Relaxed crystal structures

CuNiO2 (C2/c), relaxed in r2SCAN:
{"group": "C2/c", "cell": {"a": 4.949, "b": 3.055, "c": 20.639, "beta": 105.04}, "sites": [["Ni", "8f", 0.4032, 0.0007, 0.0603], ["Cu", "8f", 0.1578, 0.8375, 0.1853], ["O", "4a", 0, 0, 0], ["O", "8f", 0.8077, 0.0241, 0.1181], ["O", "4e", 0, 0.1387, 0.25]]}

Cu3FeO4 (P21/m), relaxed in r2SCAN:
{"group": "P2_1/m", "cell": {"a": 9.152, "b": 2.845, "c": 6.612, "beta": 90.69}, "sites": [["Fe", "2e", 0.1316, 0.25, 0.8946], ["Cu", "2e", 0.3785, 0.75, 0.6372], ["Cu", "2e", 0.6318, 0.75, 0.8401], ["Cu", "2e", 0.8885, 0.75, 0.5904], ["O", "2e", 0.9897, 0.75, 0.8305], ["O", "2e", 0.2336, 0.25, 0.6318], ["O", "2e", 0.2661, 0.75, 0.0108], ["O", "2e", 0.5287, 0.25, 0.6934]]}

Li2Cu2O3 (C2/c), relaxed in r2SCAN:
{"group": "C2/c", "cell": {"a": 4.736, "b": 3.469, "c": 16.374, "beta": 107.69}, "sites": [["Li", "8f", 0.85, -0.0076, 0.0456], ["Cu", "8f", 0.6385, 0.8363, 0.1685], ["O", "8f", 0.2683, 0.0088, 0.0836], ["O", "4e", 0, 0.6373, 0.25]]}
